Relaxed surfaces of Co3Sb (Cmcm)

Miller indices refer to the conventional cell with roughly a = 3.7 Å, b = 15.5 Å, c = 3.7 Å. A slab's termination, or an adsorbate's site, needn't be the most stable one. Unless it was free, the lattice is the bulk crystal's, which may come from another functional.

A (010) slab (12 Co and 4 Sb atoms, net moment 17.3 μB), relaxed in RPBE:
16
Lattice="3.7447 0 0 0 3.7792 0 0 0 27.8664" pbc="T T F"
Sb 0 2.834 7.068
Co 1.872 0.945 7.597
Co 0 0.945 9.187
Co 1.872 2.834 9.168
Co 0 2.834 10.747
Co 1.872 0.945 10.776
Co 1.872 2.834 12.423
Sb 0 0.945 12.79
Sb 1.872 2.834 15.076
Co 0 0.945 15.444
Co 1.872 0.945 17.119
Co 0 2.834 17.09
Co 0 0.945 18.698
Co 1.872 2.834 18.68
Co 0 2.834 20.27
Sb 1.872 0.945 20.798

A (010) slab with O added as an adsorbate (48 Co, 1 O and 16 Sb atoms, net moment 68.6 μB), relaxed in RPBE with the first 32 atoms held:
65
Lattice="0 7.5585 0 -7.4894 -3.7792 0 0 0 27.8664" pbc="T T F"
Sb -3.745 -0.945 5.818
Sb -3.745 2.834 5.818
Sb 0 2.834 5.818
Sb 0 6.614 5.818
Co -5.617 -2.834 6.347
Co -5.617 0.945 6.347
Co -1.872 0.945 6.347
Co -1.872 4.724 6.347
Co -5.617 -0.945 7.918
Co -1.872 -0.945 7.918
Co -3.745 0.945 7.937
Co 0 0.945 7.937
Co -5.617 2.834 7.918
Co -1.872 2.834 7.918
Co -3.745 4.724 7.937
Co 0 4.724 7.937
Co -5.617 -2.834 9.526
Co -3.745 -0.945 9.497
Co -5.617 0.945 9.526
Co -1.872 0.945 9.526
Co -3.745 2.834 9.497
Co 0 2.834 9.497
Co -1.872 4.724 9.526
Co 0 6.614 9.497
Co -5.617 -0.945 11.173
Co -1.872 -0.945 11.173
Co -5.617 2.834 11.173
Co -1.872 2.834 11.173
Sb -3.745 0.945 11.54
Sb 0 0.945 11.54
Sb -3.745 4.724 11.54
Sb 0 4.724 11.54
Sb -5.637 -0.96 13.824
Sb -5.637 2.849 13.824
Sb -1.854 2.834 13.827
Sb -1.854 6.615 13.827
Co -3.794 0.945 14.131
Co -7.421 0.945 14.173
Co -0.038 0.945 14.172
Co -3.745 4.724 14.357
Co -3.774 -0.825 15.846
Co -1.926 0.945 15.841
Co -3.774 2.714 15.846
Co -1.769 4.724 15.844
Co -5.712 -2.834 15.867
Co -7.445 -0.939 15.881
Co -5.607 0.945 15.949
Co -7.445 2.828 15.881
Co -3.749 4.724 17.171
Co -1.875 -0.93 17.379
Co -0.062 0.945 17.428
Co -1.875 2.82 17.379
Co -5.582 -0.948 17.527
Co -7.488 0.945 17.491
Co -5.582 2.838 17.527
Co -3.729 0.945 17.578
Co -3.46 -1.481 19.085
Co -0.146 2.941 19.083
Co -3.46 3.37 19.085
Co -0.146 6.507 19.083
Sb -5.9 -2.834 19.461
Sb -5.533 0.945 19.493
Sb -1.881 0.945 19.486
O -3.016 4.724 20.408
Sb -0.968 4.724 20.726

A (010) slab with O added as an adsorbate (48 Co, 1 O and 16 Sb atoms, net moment 68.1 μB), relaxed in RPBE with the first 32 atoms held:
65
Lattice="0 7.5585 0 -7.4894 -3.7792 0 0 0 27.8664" pbc="T T F"
Sb -3.745 -0.945 5.818
Sb -3.745 2.834 5.818
Sb 0 2.834 5.818
Sb 0 6.614 5.818
Co -5.617 -2.834 6.347
Co -5.617 0.945 6.347
Co -1.872 0.945 6.347
Co -1.872 4.724 6.347
Co -5.617 -0.945 7.918
Co -1.872 -0.945 7.918
Co -3.745 0.945 7.937
Co 0 0.945 7.937
Co -5.617 2.834 7.918
Co -1.872 2.834 7.918
Co -3.745 4.724 7.937
Co 0 4.724 7.937
Co -5.617 -2.834 9.526
Co -3.745 -0.945 9.497
Co -5.617 0.945 9.526
Co -1.872 0.945 9.526
Co -3.745 2.834 9.497
Co 0 2.834 9.497
Co -1.872 4.724 9.526
Co 0 6.614 9.497
Co -5.617 -0.945 11.173
Co -1.872 -0.945 11.173
Co -5.617 2.834 11.173
Co -1.872 2.834 11.173
Sb -3.745 0.945 11.54
Sb 0 0.945 11.54
Sb -3.745 4.724 11.54
Sb 0 4.724 11.54
Sb -5.643 -0.944 13.813
Sb -1.876 -0.947 13.846
Sb -5.603 2.831 13.828
Sb -1.867 2.834 13.802
Co -7.487 -2.881 14.183
Co -3.751 0.881 14.19
Co -7.478 0.997 14.19
Co -3.761 4.775 14.221
Co -3.724 2.808 15.751
Co -0.019 2.831 15.778
Co -1.852 4.717 15.845
Co -5.65 -2.819 15.885
Co -3.815 -0.933 15.937
Co -5.632 0.925 15.883
Co -1.857 0.958 15.855
Co -7.46 2.852 15.941
Co -1.896 -0.938 17.38
Co -3.725 1.02 17.434
Co -5.496 2.827 17.411
Co -1.866 2.836 17.397
Co -3.729 4.628 17.377
Co -5.795 -0.952 17.494
Co -0.011 1.052 17.504
Co -0.018 4.652 17.457
Co -3.865 -1.027 18.861
Co -7.442 2.858 18.88
Co -3.609 2.9 19.099
Co -0.189 2.912 19.258
Sb -1.95 0.825 19.507
Sb -5.515 1.022 19.485
Sb -1.884 4.869 19.535
Sb -5.662 -2.837 19.63
O -6.893 -1.579 20.727

A (010) slab (48 Co and 16 Sb atoms, net moment 67.9 μB), relaxed in RPBE with the first 32 atoms held:
64
Lattice="0 7.5585 0 -7.4894 -3.7792 0 0 0 27.8664" pbc="T T F"
Sb -3.745 -0.945 5.818
Sb -3.745 2.834 5.818
Sb 0 2.834 5.818
Sb 0 6.614 5.818
Co -5.617 -2.834 6.347
Co -5.617 0.945 6.347
Co -1.872 0.945 6.347
Co -1.872 4.724 6.347
Co -5.617 -0.945 7.918
Co -1.872 -0.945 7.918
Co -3.745 0.945 7.937
Co 0 0.945 7.937
Co -5.617 2.834 7.918
Co -1.872 2.834 7.918
Co -3.745 4.724 7.937
Co 0 4.724 7.937
Co -5.617 -2.834 9.526
Co -3.745 -0.945 9.497
Co -5.617 0.945 9.526
Co -1.872 0.945 9.526
Co -3.745 2.834 9.497
Co 0 2.834 9.497
Co -1.872 4.724 9.526
Co 0 6.614 9.497
Co -5.617 -0.945 11.173
Co -1.872 -0.945 11.173
Co -5.617 2.834 11.173
Co -1.872 2.834 11.173
Sb -3.745 0.945 11.54
Sb 0 0.945 11.54
Sb -3.745 4.724 11.54
Sb 0 4.724 11.54
Sb -5.617 -0.944 13.824
Sb -5.617 2.833 13.824
Sb -1.869 2.834 13.824
Sb -1.869 6.614 13.824
Co -7.488 0.945 14.184
Co -3.743 0.945 14.18
Co -0.001 0.945 14.183
Co -3.745 4.724 14.198
Co -7.487 -0.945 15.84
Co -3.743 -0.937 15.836
Co -7.487 2.835 15.84
Co -3.743 2.827 15.836
Co -5.62 -2.834 15.868
Co -5.613 0.945 15.866
Co -1.872 0.945 15.866
Co -1.867 4.724 15.868
Co -5.611 -0.943 17.426
Co -1.872 -0.942 17.425
Co -7.486 0.945 17.44
Co -3.744 0.945 17.446
Co -0.002 0.945 17.444
Co -5.611 2.833 17.426
Co -1.872 2.831 17.425
Co -3.745 4.724 17.438
Co -7.486 -0.943 19.011
Co -3.741 -0.945 19.018
Co -7.486 2.833 19.011
Co -3.741 2.834 19.018
Sb -5.615 0.945 19.548
Sb -1.869 0.945 19.549
Sb -5.614 4.724 19.542
Sb -1.875 4.724 19.54
